Relaxed structures from a DFT study of the gas-phase protolysis MoOCl4 + H2O2 → MoO(OOH)Cl3 + HCl

They can include metastable forms and fragments. Learned potentials proposed many of the starting structures.

A free molecule (3 Cl, 1 H, 1 Mo and 3 O atoms, singlet), relaxed in ωB97X-D3(BJ):
8
pbc="F F F"
Mo -0.278 -0.383 0.168
Cl 0.972 0.794 1.724
Cl 0.224 -2.215 -1.124
Cl -0.501 -1.946 1.816
O -1.868 -0.072 -0.03
O 0.567 0.357 -1.403
O 0.061 1.544 -0.822
H 0.822 1.92 -0.33

The reactants' complex (4 Cl, 2 H, 1 Mo and 3 O atoms, singlet), relaxed in ωB97X-D3(BJ):
10
pbc="F F F"
Mo -0.877 -0.299 0.686
Cl -0.306 1.086 2.377
Cl 0.707 -1.782 1.314
Cl -0.837 -1.312 -1.412
Cl -1.785 1.513 -0.408
O -2.226 -0.99 1.282
O 1.974 0.059 -1.184
H 1.354 -0.608 -1.543
O 1.131 0.779 -0.296
H 0.866 1.555 -0.816
